Relaxed crystal structures

Rb2BaMo2O8 (R-3m), relaxed in r2SCAN:
{"group": "R-3m", "cell": {"a": 6.07, "c": 22.217}, "sites": [["Rb", "6c", 0, 0, 0.1966], ["Ba", "3a", 0, 0, 0], ["Mo", "6c", 0, 0, 0.4013], ["O", "6c", 0, 0, 0.3221], ["O", "18h", 0.1597, 0.8403, 0.5733]]}

KMo2O6 (P4/mmm), relaxed in r2SCAN:
{"group": "P4/mmm", "cell": {"a": 3.849, "c": 7.722}, "sites": [["K", "1a", 0, 0, 0], ["Mo", "2h", 0.5, 0.5, 0.2576], ["O", "1c", 0.5, 0.5, 0], ["O", "1d", 0.5, 0.5, 0.5], ["O", "4i", 0, 0.5, 0.2523]]}

Na3Mo4O12 (P4/mmm), relaxed in r2SCAN:
{"group": "P4/mmm", "cell": {"a": 3.844, "c": 15.411}, "sites": [["Na", "1a", 0, 0, 0], ["Na", "2g", 0, 0, 0.2605], ["Mo", "2h", 0.5, 0.5, 0.1264], ["Mo", "2h", 0.5, 0.5, 0.379], ["O", "1c", 0.5, 0.5, 0], ["O", "2h", 0.5, 0.5, 0.249], ["O", "1d", 0.5, 0.5, 0.5], ["O", "4i", 0, 0.5, 0.1246], ["O", "4i", 0, 0.5, 0.3733]]}

Na2Mo3O9 (P4/mmm), relaxed in r2SCAN:
{"group": "P4/mmm", "cell": {"a": 3.837, "c": 11.537}, "sites": [["Na", "2g", 0, 0, 0.1784], ["Mo", "1c", 0.5, 0.5, 0], ["Mo", "2h", 0.5, 0.5, 0.3385], ["O", "2f", 0, 0.5, 0], ["O", "2h", 0.5, 0.5, 0.1644], ["O", "1d", 0.5, 0.5, 0.5], ["O", "4i", 0, 0.5, 0.3308]]}

K3W2Mo2O12 (P4/mmm), relaxed in r2SCAN:
{"group": "P4/mmm", "cell": {"a": 3.885, "c": 15.582}, "sites": [["K", "1a", 0, 0, 0], ["K", "2g", 0, 0, 0.2523], ["Mo", "2h", 0.5, 0.5, 0.1256], ["W", "2h", 0.5, 0.5, 0.3793], ["O", "1c", 0.5, 0.5, 0], ["O", "2h", 0.5, 0.5, 0.2536], ["O", "1d", 0.5, 0.5, 0.5], ["O", "4i", 0, 0.5, 0.1262], ["O", "4i", 0, 0.5, 0.3769]]}

Na3W2Mo2O12 (P4/mmm), relaxed in r2SCAN:
{"group": "P4/mmm", "cell": {"a": 3.848, "c": 15.411}, "sites": [["Na", "1a", 0, 0, 0], ["Na", "2g", 0, 0, 0.2533], ["Mo", "2h", 0.5, 0.5, 0.1252], ["W", "2h", 0.5, 0.5, 0.3777], ["O", "1c", 0.5, 0.5, 0], ["O", "2h", 0.5, 0.5, 0.2521], ["O", "1d", 0.5, 0.5, 0.5], ["O", "4i", 0, 0.5, 0.1256], ["O", "4i", 0, 0.5, 0.3736]]}

Rb2PbMo2O8 (R-3m), relaxed in r2SCAN:
{"group": "R-3m", "cell": {"a": 6.042, "c": 21.811}, "sites": [["Rb", "6c", 0, 0, 0.1927], ["Pb", "3a", 0, 0, 0], ["Mo", "6c", 0, 0, 0.3954], ["O", "6c", 0, 0, 0.3157], ["O", "18h", 0.1614, 0.8386, 0.5788]]}

NaWMoO6 (P4mm), relaxed in r2SCAN:
{"group": "P4mm", "cell": {"a": 3.827, "c": 7.669}, "sites": [["Na", "1a", 0, 0, 0], ["W", "1b", 0.5, 0.5, 0.2629], ["Mo", "1b", 0.5, 0.5, 0.7536], ["O", "1b", 0.5, 0.5, 0.0093], ["O", "1b", 0.5, 0.5, 0.5053], ["O", "2c", 0.5, 0, 0.253], ["O", "2c", 0.5, 0, 0.7608]]}

Na3W2Mo2O13 (I4/mmm), relaxed in r2SCAN:
{"group": "I4/mmm", "cell": {"a": 3.819, "c": 33.637}, "sites": [["Na", "2b", 0, 0, 0.5], ["Na", "4e", 0, 0, 0.3702], ["W", "4e", 0, 0, 0.0594], ["Mo", "4e", 0, 0, 0.1866], ["O", "2a", 0, 0, 0], ["O", "4e", 0, 0, 0.1128], ["O", "4e", 0, 0, 0.2358], ["O", "8g", 0, 0.5, 0.0557], ["O", "8g", 0, 0.5, 0.1747]]}

Na3W2Mo2O13 (I4/mmm), relaxed in PBEsol:
{"group": "I4/mmm", "cell": {"a": 3.819, "c": 34.788}, "sites": [["Na", "2b", 0, 0, 0.5], ["Na", "4e", 0, 0, 0.375], ["W", "4e", 0, 0, 0.0574], ["Mo", "4e", 0, 0, 0.1797], ["O", "2a", 0, 0, 0], ["O", "4e", 0, 0, 0.1092], ["O", "4e", 0, 0, 0.2275], ["O", "8g", 0, 0.5, 0.0539], ["O", "8g", 0, 0.5, 0.1687]]}
